Relaxed structures: Ru3Mo on amorphous Al2O3

The learned potential PET-MAD made the oxide and the electrode by melting and quenching. DFT then relaxed the atoms toward forces of 0.1 eV/Å.

A periodic stack of oxide and electrode (Al58Mo22O87Ru64), relaxed in r2SCAN:
231
Lattice="10.5 0 0 0 10.5 0 0 0 27.3112" pbc="T T T"
O 7.392 8.153 0.141
O 9.874 9.919 0.058
Al 9.66 3.071 0.515
O 1.659 5.622 0.597
O 6.707 5.42 0.739
Al 0.027 6.075 0.794
O 4.096 1.384 1.202
O 0.942 2.923 1.175
O 8.876 1.624 1.305
O 3.862 4.303 1.273
O 6.298 2.939 1.45
O 2.232 9.296 1.386
O 9.609 4.673 1.457
Al 4.738 10.075 1.464
O 6.511 10.412 1.5
Al 9.737 0.086 1.71
Al 7.19 1.482 1.827
Al 7.109 8.702 1.844
O 5.328 8.278 1.898
Al 2.551 5.227 2.032
O 0.07 7.383 2.042
Al 4.607 2.861 2.057
O 0.645 0.742 2.468
Al 6.787 5.573 2.507
Al 1.635 8.062 2.488
O 8.766 9.314 2.524
O 2.895 6.875 2.688
O 7.62 7.139 2.736
Al 2.273 0.081 2.892
Al 1.086 2.566 2.918
O 4.024 10.156 3.14
Al 9.354 4.425 3.212
Al 4.554 7.311 3.167
Al 9.244 7.592 3.318
O 7.635 4.287 3.375
O 5.276 5.714 3.396
O 7.285 1.553 3.548
O 2.542 1.776 3.543
O 1.812 4.414 3.455
O 5.07 3.092 3.745
O 10.076 2.957 3.826
O 1.452 9.193 3.863
O 9.704 5.898 3.994
Al 6.836 3.073 4.444
O 4.733 8.139 4.688
Al 4.657 4.498 4.841
Al 4.745 9.92 4.781
Al 7.764 0.563 4.936
O 9.534 0.265 4.981
O 9.72 8.033 5.041
Al 0.248 9.451 5.193
O 6.367 10.194 5.245
Al 2.704 1.935 5.32
Al 2.09 4.886 5.266
O 3.542 5.914 5.331
Al 9.901 2.018 5.408
O 3.25 3.559 5.629
O 3.533 0.408 5.71
O 8.092 2.251 5.693
O 6.154 4.132 5.718
Al 9.729 6.316 5.722
O 1.054 2.034 5.827
Al 4.448 7.192 6.177
O 0.83 5.671 6.255
O 8.435 5.633 6.591
O 1.125 9.732 6.672
Al 6.883 5.016 7.114
O 5.661 6.338 7.087
O 3.822 8.537 7.054
Al 2.851 10.02 7.142
Ru 10.248 0.48 7.864
Ru 8.125 1.86 7.89
Mo 0.776 5.955 8.434
Ru 4.115 3.005 8.934
Ru 8.076 10.023 8.87
Ru 4.593 8.566 9.09
Ru 5.235 5.947 9.183
Ru 1.599 8.789 9.232
Ru 5.946 1.246 9.255
Ru 1.429 1.521 9.255
Mo 9.685 3.227 9.267
Ru 3.537 0.335 9.382
Ru 8.824 5.522 9.367
Ru 7.12 7.663 9.389
Ru 9.716 7.914 9.419
Ru 6.688 3.634 9.476
Ru 1.754 3.983 9.633
Mo 2.816 6.605 9.826
Ru 10.204 10.316 10.32
Ru 8.214 1.521 10.474
Mo 4.262 4.461 10.92
Ru 5.474 10.114 11.105
Ru 0.434 5.62 11.151
Ru 3.252 8.752 11.24
Ru 3.626 2.012 11.251
Ru 5.388 7.551 11.305
Ru 8.016 9.178 11.257
Ru 0.167 2.331 11.419
Ru 6.54 5.41 11.445
Ru 1.839 0.182 11.612
Ru 8.716 4.129 11.628
Ru 0.629 8.191 11.58
Mo 8.777 6.849 11.696
Mo 6.222 2.228 11.899
Ru 2.141 3.978 12.21
Ru 2.724 6.523 12.387
Mo 10.105 0.218 12.975
Ru 7.148 10.471 13.093
Ru 8.547 2.098 13.185
Ru 4.386 0.526 13.3
Ru 2.047 1.781 13.444
Ru 4.314 3.297 13.419
Ru 6.858 7.579 13.405
Mo 0.024 3.956 13.502
Ru 4.869 5.828 13.491
Ru 6.851 4.154 13.692
Ru 0.655 6.591 13.746
Ru 4.253 8.418 13.661
Ru 9.334 8.478 13.739
Ru 1.62 9.064 13.858
Ru 8.7 5.771 14.112
Mo 6.285 1.9 14.899
Ru 2.571 4.711 14.931
Mo 6.037 9.599 15.131
Ru 8.465 0.363 15.436
Ru 8.808 3.193 15.416
Mo 2.807 7.179 15.367
Mo 3.538 2.052 15.511
Mo 0.589 0.149 15.562
Ru 0.848 2.644 15.633
Ru 3.366 10.006 15.571
Ru 5.482 6.968 15.657
Mo 5.17 4.293 15.844
Ru 0.086 5.176 15.896
Ru 7.972 7.929 15.88
Ru 0.199 7.815 15.995
Mo 7.64 5.254 16.398
Ru 5.041 0.715 17.152
Mo 7.067 2.305 17.242
Ru 4.647 8.688 17.383
Ru 9.698 1.731 17.486
Ru 3.684 5.638 17.453
Ru 2.38 1.066 17.621
Mo 1.875 3.665 17.572
Mo 1.655 9.128 17.633
Mo 7.051 9.584 17.569
Ru 9.631 9.6 17.57
Ru 4.462 3.016 17.897
Mo 1.163 6.275 17.88
Ru 6.466 6.946 17.932
Mo 9.329 4.199 18.026
Mo 9.137 6.968 18.111
Ru 6.43 4.524 18.573
Ru 3.119 7.71 18.848
Ru 0.565 0.399 19.175
Ru 0.321 8.015 19.514
Al 3.578 4.712 19.777
O 2.328 3.513 19.982
Al 8.484 4.06 20.649
O 6.822 4.763 20.664
O 3.442 8.288 20.735
O 6.497 9.899 20.858
O 9.06 7.942 21.044
O 8.011 2.301 21.073
O 1.03 6.91 21.24
Al 4.952 8.991 21.241
O 10.349 3.169 21.259
O 0.288 0.592 21.359
Al 1.605 2.996 21.441
O 4.013 5.224 21.425
O 5.995 7.48 21.366
Al 7.499 8.508 21.443
Al 5.695 5.729 21.541
Al 6.889 1.028 21.599
Al 9.459 1.656 21.931
O 9.19 5.218 22.031
Al 9.966 6.801 22.008
Al 2.399 7.694 22.007
O 5.507 1.645 22.341
O 2.431 1.651 22.451
O 8.305 0.318 22.573
Al 1.342 0.241 22.72
O 4.378 9.68 22.701
O 1.569 4.251 22.793
O 1.585 9.003 22.842
Al 10.277 4.12 22.97
Al 4.054 1.836 23.209
O 7.513 8.353 23.239
O 6.031 5.606 23.328
Al 3.069 4.987 23.39
O 3.078 6.806 23.355
O 9.796 2.483 23.51
O 4.231 3.578 23.633
O 10.287 7.112 23.789
Al 6.436 7.2 24.021
Al 8.172 9.87 24.065
O 0.558 0.032 24.346
Al 5.823 4.072 24.252
Al 4.901 9.802 24.321
O 7.193 2.955 24.361
Al 0.666 8.662 24.363
O 9.639 4.659 24.646
O 5.028 8.04 24.726
O 6.552 10.3 24.694
O 4.113 0.878 24.768
Al 9.005 2.992 25.046
Al 9.245 6.297 25.057
O 9.316 8.941 25.116
Al 6.93 1.415 25.23
O 2.977 5.338 25.218
Al 3.473 7.087 25.202
O 8.648 0.993 25.337
O 7.434 6.588 25.376
O 2.086 8.364 25.634
Al 10.346 0.571 25.904
O 5.513 4.387 25.98
O 0.002 2.434 26.245
O 3.2 2.894 26.475
Al 4.27 1.37 26.591
O 5.97 1.899 26.554
O 1.616 0.587 26.685
O 8.303 3.472 26.712
Al 3.82 4.727 26.668
O 4.495 6.595 26.746
O 9.786 6.862 26.699
Al 8.993 8.488 26.788
Al 6.301 6.728 26.909
Al 2.461 9.561 26.95
Al 1.652 2.33 26.991
O 4.181 9.994 26.985
Al 6.622 3.708 27.197

A periodic stack of oxide and electrode (Al58Mo22O87Ru64), relaxed in r2SCAN:
231
Lattice="10.5 0 0 0 10.5 0 0 0 27.72" pbc="T T T"
Al 2.878 6.073 0.192
O 6.253 3.498 0.383
Al 0.426 0.765 0.485
O 3.586 4.312 0.481
O 6.344 5.954 0.467
O 9.108 4.795 0.599
O 4.096 1.474 0.684
Al 5.847 1.825 0.713
Al 2.893 2.752 0.821
O 1.752 10.031 0.869
Al 3.59 10.249 0.855
Al 5.784 7.609 1.059
Al 1.128 8.069 1.124
Al 7.378 4.68 1.175
O 1.249 6.03 1.156
O 9.817 8.227 1.225
O 4.089 6.859 1.423
O 10.302 1.846 1.643
O 5 9.552 1.685
Al 10.276 5.402 1.886
O 6.286 1.456 2.364
O 2.411 2.677 2.512
O 6.764 7.75 2.482
O 2.039 8.023 2.697
O 8.149 9.922 2.737
O 9.179 6.391 2.839
Al 6.38 10.159 2.753
Al 0.634 2.589 2.923
O 7.487 4.257 2.879
Al 3.335 6.793 3.048
Al 8.825 8.225 2.95
O 0.278 4.337 3.261
Al 6.778 2.756 3.644
O 2.928 5.181 3.728
O 10.201 9.181 3.781
Al 9.296 0.312 3.945
Al 3.285 3.427 3.9
O 0.302 1.389 4.144
O 8.158 1.735 4.085
Al 8.102 5.671 4.078
O 4.915 2.844 4.23
Al 6.177 7.653 4.154
Al 1.224 8.521 4.194
O 4.321 7.481 4.38
O 6.019 9.512 4.383
O 6.329 5.862 4.536
O 7.997 7.66 4.598
Al 1.32 5.044 4.706
O 1.213 6.874 4.885
O 1.894 3.279 5.057
O 2.346 9.335 5.288
O 7.039 3.415 5.507
Al 0.689 2.091 5.71
O 8.971 5.577 5.676
O 9.095 0.261 5.815
Al 3.572 8.145 5.843
Al 8.168 1.888 5.869
Al 5.229 2.485 6.046
Al 6.266 4.955 6.046
Al 6.096 9.955 6.091
O 6.5 1.158 6.276
O 9.691 2.886 6.302
Al 8.375 7.355 6.329
O 3.871 1.489 6.545
O 1.154 0.676 6.636
O 0.878 5.15 6.583
O 4.489 9.416 6.622
Al 2.902 0.025 6.672
O 4.903 4.109 6.744
Al 0.996 6.954 6.723
O 10.083 8.123 6.673
O 7.281 8.838 6.826
Al 9.691 4.554 7.021
O 6.985 6.236 7.036
O 2.689 7.327 7.127
Al 10.074 9.971 7.079
Ru 4.524 1.271 8.705
Ru 1.295 0.549 8.811
Ru 1.527 4.469 8.764
Mo 7.528 9.107 8.762
Ru 5.246 4.116 8.884
Mo 7.153 5.716 8.921
Ru 2.367 8.472 9.066
Ru 9.256 0.134 9.407
Ru 7.18 1.63 9.393
Ru 9.712 2.56 9.42
Ru 3.881 6.34 9.392
Ru 9.551 5.127 9.56
Ru 2.798 2.678 9.664
Ru 9.143 7.586 9.702
Ru 1.212 6.54 10.192
Ru 6.165 7.635 10.241
Ru 5.79 10.169 10.277
Mo 3.157 10.456 10.42
Ru 7.48 3.755 10.643
Ru 0.558 9.191 10.557
Mo 5.125 2.549 10.924
Mo 0.761 1.349 11.131
Ru 0.915 3.838 11.104
Mo 3.159 4.854 11.129
Ru 5.617 5.324 11.201
Ru 3.896 8.198 11.179
Ru 8.322 9.208 11.492
Mo 7.913 6.517 11.831
Mo 7.264 1.076 11.891
Ru 9.298 2.889 12.137
Ru 10.159 5.641 12.316
Ru 2.87 2.201 12.358
Ru 4.667 0.225 12.632
Ru 2.002 7.003 12.601
Ru 1.836 9.896 12.69
Ru 9.692 0.438 12.787
Mo 6.235 8.751 12.782
Mo 10.185 8.169 13.005
Ru 7.167 4.261 13.181
Ru 4.504 4.36 13.289
Ru 1.969 4.453 13.458
Ru 5.561 2.17 13.772
Ru 5.853 6.502 13.823
Ru 3.877 8.48 13.779
Ru 0.931 2.122 14.091
Ru 8.003 1.832 14.289
Ru 8.172 9.498 14.251
Mo 9.719 4.017 14.352
Ru 8.427 6.405 14.357
Mo 3.068 0.33 14.729
Ru 0.592 6.172 14.839
Ru 3.328 6.118 14.876
Mo 1.608 8.476 14.96
Ru 3.449 2.828 15.137
Ru 5.606 10.096 15.148
Ru 0.181 10.424 15.142
Mo 6.864 7.934 15.826
Ru 7.762 4.021 15.912
Mo 5.338 4.893 15.896
Ru 9.595 8.136 15.946
Mo 1.546 4.17 16.208
Mo 8.042 0.326 16.422
Ru 6.061 2.088 16.369
Mo 4.15 8.254 16.41
Ru 9.79 2.615 16.532
Ru 1.61 1.537 16.658
Ru 4.01 0.679 17.012
Ru 9.949 5.498 17.021
Ru 1.774 6.878 17.019
Ru 7.498 5.996 17.37
Mo 1.708 9.442 17.529
Ru 3.552 3.273 17.689
Ru 3.941 5.89 17.729
Ru 10.073 0.275 17.823
Ru 5.983 9.667 17.827
Ru 8.315 8.516 18.032
Ru 7.919 2.369 18.213
Ru 5.95 4.04 18.152
Mo 5.87 7.156 18.569
Ru 0.036 7.651 18.573
Mo 0.628 2.776 18.729
Ru 1.303 4.98 18.763
Ru 3.716 9.23 18.834
Ru 5.426 1.556 18.902
Ru 2.635 1.187 19.031
Mo 7.714 0.213 19.285
Al 10.309 0.464 20.236
O 0.194 2.178 20.715
O 6.375 7.107 20.68
O 3.455 8.424 20.686
O 1.595 5.17 20.931
Al 0.569 6.602 20.876
O 8.701 10.298 20.96
O 0.475 9.586 21.112
O 5.899 2.91 21.31
Al 4.77 7.493 21.357
O 9.416 7.097 21.478
Al 2.062 9.062 21.513
O 4.333 5.718 21.595
Al 7.68 6.819 21.875
Al 5.593 4.496 21.955
Al 9.42 8.935 21.969
Al 2.816 4.804 22.126
O 1.582 7.473 22.191
Al 0.457 2.874 22.333
O 2.262 3.106 22.5
O 5.108 8.745 22.613
O 7.017 0.545 22.773
Al 5.933 1.964 22.798
O 6.981 5.387 22.792
O 7.821 8.32 22.825
O 2.388 10.091 22.931
O 10.365 4.353 23.025
O 10.137 1.481 23.242
O 4.634 3.796 23.35
Al 6.622 9.438 23.385
O 4.461 1.112 23.483
O 10.176 9.32 23.542
Al 8.394 1.318 23.693
Al 4.046 9.744 23.7
Al 3.274 2.397 23.798
O 7.314 2.781 23.808
O 2.851 5.583 23.784
Al 2.076 7.133 23.834
Al 0.895 0.155 23.935
Al 7.228 4.455 24.408
Al 10.348 5.181 24.508
O 1.805 1.551 24.63
O 0.517 6.839 24.633
O 3.156 8.319 24.614
O 5.615 9.611 24.844
Al 4.1 4.841 24.899
O 8.284 0.258 25.048
Al 10.237 8.435 25.068
O 8.706 4.991 25.247
O 3.249 3.349 25.384
O 5.846 4.663 25.515
O 1.058 9.615 25.559
Al 1.652 2.799 25.87
O 0.52 4.18 25.895
O 9.081 7.982 26.188
Al 2.56 8.877 26.19
O 3.92 5.885 26.418
Al 8.27 0.972 26.605
O 8.835 2.548 26.646
Al 5.793 9.755 26.57
Al 9.391 4.118 26.691
O 3.997 9.666 26.926
O 6.546 0.783 27.178
Al 5.233 4.846 27.267
O 2.092 7.686 27.365
O 1.599 2.078 27.468
O 6.801 8.646 27.581
Al 8.719 8.775 27.635
O 9.401 10.476 27.56

A periodic stack of oxide and electrode (Al58Mo22O87Ru64), relaxed in r2SCAN:
231
Lattice="10.5 0 0 0 10.5 0 0 0 27.7469" pbc="T T T"
O 10.301 7.421 0.024
Al 6.192 9.099 0.154
O 6.98 3.445 0.327
Al 5.293 4.019 0.348
Al 6.327 1.643 0.635
O 0.726 1.723 0.651
O 7.76 8.398 0.683
Al 0.952 3.49 0.876
O 0.621 9.64 1.048
Al 2.883 5.405 1.06
O 4.969 9.19 1.422
O 1.562 6.593 1.545
Al 8.265 3.439 1.58
O 7.939 1.676 1.732
O 2.549 3.696 1.712
Al 0.382 7.927 1.739
O 9.973 3.992 1.783
Al 1.166 0.556 1.988
O 5.129 1.46 1.957
O 5.064 4.074 2.131
O 3.754 6.442 2.379
O 6.358 6.921 2.385
Al 7.888 7.844 2.429
O 2.806 0.841 2.531
O 9.433 7.017 2.511
Al 4.841 7.791 2.52
Al 3.753 2.619 2.603
O 7.803 4.689 2.733
Al 4.425 10.498 2.801
Al 8.556 0.629 2.986
Al 6.128 5.216 2.963
O 10.356 0.68 3.165
Al 9.625 5.285 3.247
O 7.891 9.474 3.192
Al 2.177 6.725 3.263
O 1.257 8.305 3.427
O 0.821 5.613 3.836
O 4.485 8.841 3.85
O 4.939 0.613 4.392
O 3.329 2.859 4.354
O 8.409 1.288 4.607
O 5.883 5.517 4.656
O 7.841 7.389 4.833
O 2.969 6.384 4.875
Al 10.269 0.82 4.99
O 9.052 4.829 5.004
Al 8.023 9.088 5.028
Al 0.783 8.887 5.059
O 9.671 9.592 5.282
O 0.282 2.439 5.4
Al 1.949 3.084 5.542
Al 7.576 5.783 5.46
Al 1.362 5.932 5.502
Al 5.049 9.527 5.501
O 1.43 10.473 5.54
Al 4.279 1.709 5.594
Al 4.535 6.19 5.667
O 6.816 10.075 5.886
Al 7.298 1.417 5.993
O 5.821 2.456 6.134
O 0.861 7.494 6.122
O 1.206 4.465 6.311
O 5.06 7.799 6.289
Al 9.752 3.668 6.367
O 4.045 0.006 6.622
O 2.881 2.159 6.686
O 8.453 2.424 6.922
O 4.36 4.988 6.915
O 7.045 5.114 6.961
Al 2.333 0.44 7.068
Al 5.744 3.897 7.276
Mo 0.373 7.235 8.093
Mo 5.309 7.549 8.31
Ru 9.703 5.123 8.571
Ru 9.152 0.078 8.939
Ru 8.08 2.722 9.007
Ru 8.635 7.597 8.992
Ru 6.715 9.184 9.02
Ru 4.291 0.235 9.108
Ru 7.109 5.52 9.064
Ru 3.048 2.692 9.207
Ru 4.303 5.289 9.188
Ru 1.248 0.76 9.275
Ru 3.268 8.072 9.443
Ru 0.451 3.401 9.613
Ru 5.646 3.069 9.664
Mo 0.534 8.941 9.773
Mo 1.584 5.845 9.957
Ru 6.96 0.7 10.538
Mo 9.569 1.686 10.845
Mo 8.648 4.611 10.849
Ru 6.762 7.307 11.005
Ru 5.151 9.312 11.05
Ru 2.7 10.045 11.025
Mo 8.589 9.254 11.069
Mo 4.364 1.53 11.25
Ru 9.832 6.812 11.246
Ru 1.879 2.065 11.349
Ru 3.475 4.144 11.332
Ru 5.936 4.989 11.305
Mo 4.069 6.773 11.365
Ru 7.244 2.808 11.847
Ru 1.69 7.762 11.849
Mo 0.806 4.466 12.101
Ru 0.403 10.246 12.108
Ru 8.352 0.707 12.888
Ru 7.994 6.112 13.054
Ru 6.82 8.921 13.085
Ru 5.555 0.575 13.229
Ru 0.217 2.099 13.328
Ru 5.317 3.487 13.304
Ru 2.628 0.512 13.439
Ru 2.666 5.83 13.431
Ru 9.338 8.436 13.385
Ru 4.072 8.671 13.406
Ru 8.883 3.821 13.572
Mo 5.533 6.505 13.647
Mo 2.815 3.039 13.726
Ru 0.094 6.297 13.801
Mo 1.627 8.281 14.316
Mo 0.096 10.303 14.669
Ru 7.046 2.096 14.847
Ru 0.974 4.12 15.031
Ru 6.729 4.665 15.113
Ru 4.429 1.74 15.188
Ru 4.175 4.774 15.207
Ru 8.108 10.134 15.207
Mo 7.462 7.5 15.34
Ru 9.567 2.379 15.611
Ru 3.213 9.907 15.6
Ru 9.088 5.532 15.747
Mo 5.666 9.779 15.653
Ru 1.574 1.613 15.803
Ru 3.494 7.153 15.771
Ru 9.963 8.152 16.142
Mo 1.198 6.281 16.526
Ru 5.537 3.088 16.993
Ru 9.881 0.343 17.062
Ru 2.991 3.349 17.198
Ru 7.952 3.611 17.179
Mo 1.571 9.414 17.331
Ru 7.331 1.039 17.354
Ru 0.459 3.565 17.448
Ru 5.46 8.011 17.404
Ru 4.538 5.531 17.528
Ru 7.151 6.113 17.455
Ru 3.913 0.897 17.558
Mo 8.069 8.995 17.722
Ru 9.579 5.494 18.283
Ru 2.879 7.598 18.311
Ru 1.409 1.34 18.365
Mo 5.639 10.267 18.536
Mo 2.114 5.055 18.61
Ru 9.307 2.349 18.77
Mo 10.373 7.756 18.813
Ru 9.956 10.063 19.389
Ru 7.857 7.48 19.458
O 3.458 7.802 20.463
O 5.35 10.329 20.607
O 2.003 5.028 20.743
O 8.992 3.001 20.786
Al 2.209 6.74 21.013
O 0.584 7.504 21.197
Al 4.109 9.208 21.238
O 6.085 2.858 21.265
Al 7.622 3.857 21.299
O 0.956 2.271 21.441
Al 6.245 1.043 21.535
O 7.717 5.672 21.451
Al 0.942 9.284 21.478
O 2.569 10.141 21.454
Al 9.23 6.901 21.552
O 10.162 0.022 21.659
Al 9.733 1.813 21.848
O 3.348 2.708 21.812
Al 1.833 3.729 21.845
O 7.913 0.886 21.998
Al 2.297 1.254 22.047
O 8.278 8.312 21.994
Al 4.792 3.586 22.245
O 4.943 5.372 22.357
Al 8.67 9.885 22.53
O 2.504 6.737 22.838
O 4.627 8.586 22.838
Al 6.656 5.626 22.876
O 5.429 0.748 23.085
O 7.357 3.988 23.181
O 9.862 6.382 23.208
O 0.846 8.916 23.308
Al 4.227 6.841 23.425
O 9.852 2.542 23.535
O 1.812 3.927 23.633
Al 0.967 7.185 23.627
O 1.673 0.977 23.676
O 4.747 3.317 24.053
O 6.158 6.755 24.086
Al 4.934 9.775 24.241
O 9.129 10.229 24.204
Al 8.442 3.204 24.386
Al 5.632 1.841 24.482
Al 0.439 10.292 24.467
Al 1.033 2.43 24.563
Al 3.249 4.114 24.738
O 6.666 9.489 24.891
O 7.352 1.861 25.037
O 3.812 5.811 24.966
Al 9.484 6.072 24.951
O 3.896 8.61 25.236
O 4.55 0.746 25.32
O 0.679 6.539 25.311
Al 6.812 7.787 25.302
O 8.955 4.514 25.383
Al 7.946 0.179 25.579
O 0.249 1.317 25.7
O 2.55 2.816 25.723
O 8.474 7.405 25.725
O 0.962 9.383 25.91
Al 4.193 6.828 26.412
Al 2.624 9.13 26.367
Al 3.542 1.553 26.529
O 5.769 7.693 26.77
O 9.136 10.111 26.831
Al 1.118 6.521 27.059
O 2.665 7.467 27.087
O 2.666 0.196 27.18
Al 0.466 0.264 27.151
Al 9.026 8.388 27.173
O 6.589 0.224 27.331
O 4.789 2.503 27.359
O 1.479 4.848 27.527
O 4.308 5.407 27.611

A periodic stack of oxide and electrode (Al58Mo22O87Ru64), relaxed in r2SCAN:
231
Lattice="10.5 0 0 0 10.5 0 0 0 27.4858" pbc="T T T"
O 7.059 1.983 0.004
O 7.845 9.873 0.01
Al 1.351 8.373 0.077
Al 3.58 1.546 0.179
Al 9.161 5.425 0.343
O 5.574 7.847 0.336
O 4.538 3.057 0.416
O 4.893 0.263 0.478
Al 1.854 5.721 0.553
Al 4.308 9.107 0.581
Al 6.636 0.448 0.735
O 8.449 3.84 0.763
O 8.177 6.717 0.831
Al 9.556 9.974 0.785
Al 6.271 3.451 0.885
O 9.806 1.218 1.139
O 0.225 5.182 1.162
O 2.056 7.296 1.407
O 0.915 9.662 1.426
Al 6.618 6.831 1.497
Al 1.143 0.96 1.647
O 5.763 5.187 1.656
Al 8.909 2.552 1.891
O 2.816 1.562 2.059
O 2.48 4.746 2.074
O 3.813 9.162 2.293
O 9.096 9.327 2.3
O 7.197 2.433 2.478
Al 4.177 5.045 2.498
O 6.504 10.274 2.512
Al 0.828 4.454 2.757
Al 2.796 7.826 2.865
O 10.22 3.058 3.016
O 6.782 7.642 3.113
O 4.066 6.642 3.312
Al 0.09 9.325 3.332
Al 4.921 9.982 3.411
O 0.579 0.558 3.506
Al 3.468 2.339 3.498
Al 7.793 9.248 3.474
O 4.466 3.826 3.724
O 4.79 1.181 3.907
Al 6.58 1.619 3.935
O 1.491 8.268 3.978
O 1.984 3.011 4.289
O 0.732 5.299 4.312
Al 5.478 7.26 4.298
Al 0.464 1.982 4.545
O 9.256 8.741 4.507
O 7.633 0.333 4.702
O 5.029 8.867 4.721
O 6.605 2.957 5.094
O 5.864 5.882 5.323
Al 5.288 4.144 5.435
Al 2.189 4.494 5.455
O 9.438 2.31 5.7
Al 1.596 7.704 5.702
Al 10.201 5.406 5.781
O 2.583 6.261 6.001
O 8.545 4.941 6.113
Al 8.557 0.745 6.201
O 1.132 1.387 6.22
O 3.705 3.855 6.203
O 10.462 7.107 6.229
Al 9.196 8.348 6.199
Al 7.763 3.273 6.423
O 7.607 7.659 6.467
O 0.772 4.204 6.561
O 2.011 9.143 6.58
Al 7.106 5.952 6.739
O 9.677 9.97 6.798
O 6.377 4.306 7.147
Al 0.271 2.623 7.226
Al 1.021 10.438 7.287
O 7.675 1.731 7.363
Ru 6.252 8.39 7.899
Mo 3.155 6.193 8.036
Ru 3.702 9.018 8.019
Ru 3.483 3.741 8.289
Ru 5.847 0.243 8.801
Mo 5.696 4.441 9.154
Ru 4.871 7.095 9.448
Ru 1.825 7.454 9.444
Ru 7.796 1.706 9.599
Ru 0.029 2.034 9.551
Ru 9.923 6.701 9.561
Ru 10.303 9.379 9.595
Ru 2.111 0.079 9.679
Ru 8.557 4.234 9.713
Mo 0.958 4.586 9.672
Ru 7.364 6.562 9.73
Ru 7.649 9.245 9.699
Mo 4.935 2.17 9.989
Ru 2.467 2.527 10.235
Mo 4.338 9.571 10.36
Ru 3.226 5.294 10.644
Mo 9.116 0.41 11.234
Ru 6.428 0.456 11.486
Ru 6.788 3.209 11.548
Mo 8.947 8.112 11.52
Mo 5.844 5.616 11.587
Ru 0.914 6.449 11.635
Mo 1.295 9.1 11.61
Ru 3.495 7.589 11.728
Ru 6.263 8.225 11.71
Ru 9.492 2.884 11.763
Mo 9.021 5.442 11.777
Ru 3.624 0.881 11.989
Ru 1.007 1.244 12.091
Ru 4.114 3.422 12.129
Ru 1.449 3.871 12.233
Ru 7.419 6.594 13.483
Ru 7.663 9.43 13.493
Ru 4.824 9.553 13.5
Ru 8.087 1.61 13.554
Ru 5.492 1.771 13.693
Ru 4.794 6.846 13.728
Ru 9.891 7.682 13.741
Ru 2.029 7.447 13.803
Ru 8.443 4.205 13.893
Ru 5.775 4.441 13.919
Ru 2.237 10.207 13.895
Mo 10.129 10.342 13.895
Mo 2.76 2.322 14
Ru 0.034 2.634 14.112
Ru 3.025 4.954 14.105
Ru 0.427 5.34 14.181
Ru 6.294 8.153 15.334
Mo 3.661 8.448 15.563
Ru 6.613 0.214 15.679
Ru 7.002 2.904 15.693
Ru 0.875 8.878 15.727
Ru 4.044 0.554 15.778
Ru 1.117 1.019 15.935
Ru 7.295 5.548 15.858
Ru 8.691 9.146 15.867
Ru 9.033 1.291 16.018
Mo 4.369 3.389 16.059
Ru 1.669 3.774 16.103
Ru 1.97 6.31 16.052
Mo 9.681 6.69 16.135
Mo 9.538 4.049 16.286
Ru 4.75 6.067 16.272
Ru 2.855 1.977 17.604
Mo 7.313 7.694 17.571
Ru 5.315 9.287 17.585
Mo 2.531 9.839 17.596
Ru 5.561 1.665 17.679
Ru 10.237 10.284 17.74
Ru 5.994 4.292 17.791
Ru 0.144 2.439 17.863
Ru 7.949 2.683 18.001
Mo 7.697 10.453 17.99
Ru 3.396 4.628 18.054
Ru 0.727 5.229 18.073
Mo 3.044 7.317 18.077
Mo 0.363 7.8 18.103
Ru 8.381 5.422 18.229
Ru 5.565 6.744 18.881
Ru 4.049 0.599 19.47
Mo 3.862 8.829 19.806
Al 8.736 7.275 19.946
Al 9.678 4.146 20.058
O 0.902 4.791 20.144
O 10.359 8.044 20.111
O 0.076 2.484 20.277
O 3.35 4.208 20.411
O 8.67 0.258 20.619
Al 1.827 2.996 20.597
O 8.717 5.604 20.62
O 2.468 1.351 20.786
O 6.114 5.888 21.004
Al 9.226 1.769 21.217
O 8.361 3.302 21.155
O 7.911 8.056 21.322
Al 4.715 4.832 21.384
Al 2.077 5.354 21.406
Al 0.881 8.217 21.51
O 2.641 8.577 21.524
Al 7.446 4.704 21.751
Al 8.603 9.564 21.861
Al 3.522 0.803 22.055
O 3.624 6.051 22.133
O 1.02 6.591 22.202
Al 6.67 7.163 22.167
O 1.711 3.81 22.298
O 5.851 3.828 22.395
O 10.3 9.22 22.548
Al 3.648 7.748 22.812
O 5.4 8.16 22.783
O 9.387 1.652 23.002
O 3.674 2.273 22.982
O 7.415 10.012 23.088
O 7.526 5.947 23.187
O 3.946 10.16 23.346
Al 5.216 2.718 23.711
Al 5.718 9.89 23.704
O 9.811 4.699 23.768
Al 0.569 5.936 23.779
Al 2.562 3.529 23.899
O 6.266 1.344 24.121
Al 9.999 2.971 24.119
Al 8.088 0.933 24.163
Al 10.467 9.135 24.345
O 2.046 5.242 24.435
O 10.04 7.287 24.447
O 2.933 7.881 24.422
O 1.172 2.535 24.681
Al 8.575 6.117 24.684
O 4.203 3.652 24.857
O 1.375 10.062 24.94
O 9.027 10.015 24.976
O 8.672 2.41 25.211
Al 3.331 9.616 25.175
O 5.26 9.167 25.317
O 4.731 6.263 25.62
Al 2.863 6.387 25.579
O 7.535 7.5 25.55
Al 1.702 1.165 25.701
O 3.44 0.903 25.817
Al 5.783 7.592 25.99
O 8.856 5.047 26.108
Al 8.496 8.84 26.228
Al 4.638 4.458 26.389
Al 7.927 3.377 26.494
O 6.384 4.252 26.647
O 1.411 6.841 26.594
O 2.971 8.992 26.942
O 3.096 5.106 26.97
O 10.114 8.797 27
O 1.677 1.472 27.438
